Relaxed crystal structures

EuZn2Al2 (I4/mmm), relaxed in r2SCAN:
{"group": "I4/mmm", "cell": {"a": 4.176, "c": 11.132}, "sites": [["Eu", "2a", 0, 0, 0], ["Al", "4d", 0, 0.5, 0.25], ["Zn", "4e", 0, 0, 0.3889]]}

ZrZn2Al2 (Cmmm), relaxed in r2SCAN:
{"group": "Cmmm", "cell": {"a": 4.033, "b": 19.784, "c": 4.063}, "sites": [["Al", "2a", 0, 0, 0], ["Al", "2c", 0.5, 0, 0.5], ["Zr", "4i", 0, 0.3981, 0], ["Al", "4j", 0, 0.1079, 0.5], ["Zn", "4i", 0, 0.21, 0], ["Zn", "4j", 0, 0.2964, 0.5]]}

LuZn2Al2 (Cmmm), relaxed in r2SCAN:
{"group": "Cmmm", "cell": {"a": 4.122, "b": 19.852, "c": 4.172}, "sites": [["Al", "2a", 0, 0, 0], ["Al", "2c", 0.5, 0, 0.5], ["Lu", "4i", 0, 0.3955, 0], ["Al", "4j", 0, 0.1082, 0.5], ["Zn", "4i", 0, 0.2114, 0], ["Zn", "4j", 0, 0.2952, 0.5]]}

YbZn2Al2 (I4/mmm), relaxed in r2SCAN:
{"group": "I4/mmm", "cell": {"a": 4.067, "c": 11.094}, "sites": [["Yb", "2a", 0, 0, 0], ["Al", "4d", 0, 0.5, 0.25], ["Zn", "4e", 0, 0, 0.3916]]}

EuZn2Si2 (I4/mmm), relaxed in r2SCAN:
{"group": "I4/mmm", "cell": {"a": 4.237, "c": 10.127}, "sites": [["Eu", "2a", 0, 0, 0], ["Zn", "4d", 0, 0.5, 0.25], ["Si", "4e", 0, 0, 0.3835]]}
